Relaxed structures from a DFT study of these cases:
- perovskite CaTiO3 with 1 Zr for Ti in 8 formula units; stress-free
- perovskite CaZrO3; stress-free

They can include metastable forms, forms that only their symmetry keeps from distorting, and reference structures, such as a clean host or a free molecule. Many lattices were held, and may come from another functional. Learned potentials proposed many of the starting structures, and made any amorphous part.

A crystal, started in the perovskite structure (8 Ca, 24 O, 7 Ti and 1 Zr atoms), relaxed in PBEsol with the lattice free:
40
Lattice="7.6419 -0.0044 -0.0094 -0.0044 7.682 0.0847 -0.0094 0.0845 7.6717" pbc="T T T"
O 1.52 1.569 0.089
O 5.425 6.078 0.063
Ca 3.828 4.045 0.221
Ca 3.833 0.092 0.27
O 3.838 2.126 1.504
O 1.603 3.882 1.604
O 6.015 3.865 1.652
O 7.624 6.122 1.771
Ti 1.861 1.864 1.971
Ti 5.665 1.947 1.99
Ti 1.884 5.701 2.026
Ti 5.724 5.767 1.989
O 3.812 5.44 2.179
O 2.212 0.028 2.264
O 5.434 7.702 2.293
O 0.002 1.747 2.372
Ca 7.595 3.771 3.629
O 2.312 2.343 3.779
O 5.37 2.264 3.831
Ca 7.608 7.457 3.756
O 1.595 5.452 3.877
O 6.001 5.497 3.887
Ca 3.865 0.215 3.95
Ca 3.852 4.072 4.095
O 6.097 0.072 5.435
O 3.804 6.091 5.443
O 7.561 2.486 5.512
O 1.511 7.683 5.459
Ti 5.753 1.889 5.822
Zr 1.897 1.985 5.768
Ti 5.747 5.749 5.859
Ti 1.954 5.85 5.875
O 3.884 1.509 6.025
O 5.348 3.932 6.105
O 2.284 3.98 6.153
O 7.609 5.568 6.186
Ca 7.586 3.707 7.61
Ca 7.603 7.561 7.579
O 6.093 1.709 7.678
O 2.178 6.217 7.729

A crystal, started in the perovskite structure (8 Ca, 24 O, 7 Ti and 1 Zr atoms), relaxed in r2SCAN+rVV10 with the lattice free:
40
Lattice="7.6552 -0.0039 -0.0084 -0.0039 7.689 0.0756 -0.0084 0.0754 7.6796" pbc="T T T"
O 1.529 1.568 0.091
O 5.445 6.078 0.058
Ca 3.836 4.042 0.213
Ca 3.842 0.086 0.258
O 3.844 2.121 1.513
O 1.618 3.883 1.603
O 6.016 3.867 1.655
O 7.639 6.111 1.771
Ti 1.871 1.872 1.967
Ti 5.684 1.946 1.984
Ti 1.891 5.714 2.017
Ti 5.734 5.773 1.981
O 3.82 5.455 2.176
O 2.205 0.023 2.268
O 5.454 7.704 2.286
O 0.001 1.75 2.365
Ca 7.611 3.777 3.639
O 2.306 2.338 3.782
O 5.385 2.257 3.834
Ca 7.622 7.472 3.754
Ca 3.872 0.2 3.949
O 1.61 5.452 3.877
O 6.006 5.501 3.888
Ca 3.858 4.066 4.082
O 6.101 0.066 5.446
O 7.573 2.47 5.519
O 3.813 6.089 5.456
O 1.521 7.681 5.46
Ti 5.76 1.894 5.821
Zr 1.902 1.979 5.774
Ti 1.951 5.844 5.868
Ti 5.754 5.753 5.851
O 3.893 1.512 6.031
O 5.363 3.927 6.104
O 2.281 3.976 6.158
O 7.624 5.565 6.176
Ca 7.601 3.715 7.62
Ca 7.615 7.564 7.588
O 6.097 1.704 7.687
O 2.175 6.211 7.732

A crystal, started in the perovskite structure (8 Ca, 24 O, 7 Ti and 1 Zr atoms), relaxed in LDA with the lattice free:
40
Lattice="7.5637 -0.0035 -0.0094 -0.0035 7.6013 0.093 -0.0093 0.0928 7.5929" pbc="T T T"
O 6.043 1.599 0.02
O 1.482 1.535 0.096
O 5.367 6.017 0.074
O 2.175 6.066 0.076
Ca 3.794 4.022 0.229
Ca 3.795 0.095 0.273
O 3.789 2.106 1.484
O 1.578 3.833 1.595
O 5.959 3.823 1.637
O 7.549 6.064 1.76
Ti 1.861 1.877 1.942
Ti 5.634 1.926 1.95
Ti 1.874 5.677 1.99
Ti 5.663 5.717 1.97
O 3.776 5.373 2.175
O 2.19 7.621 2.344
O 5.371 7.619 2.292
O 7.558 1.724 2.355
Ca 7.526 3.738 3.576
O 2.3 2.323 3.746
Ca 7.533 7.384 3.716
O 5.303 2.245 3.806
Ca 3.823 0.237 3.912
O 1.579 5.389 3.859
O 5.953 5.433 3.861
Ca 3.814 4.04 4.062
O 6.044 0.07 5.378
O 3.773 6.036 5.389
O 1.483 7.605 5.412
O 7.481 2.483 5.456
Ti 5.684 1.906 5.742
Zr 1.878 1.97 5.717
Ti 5.674 5.718 5.786
Ti 1.908 5.781 5.793
O 3.844 1.476 5.976
O 2.277 3.941 6.113
O 5.286 3.887 6.058
O 7.54 5.509 6.142
Ca 7.504 3.674 7.531
Ca 7.519 7.483 7.49
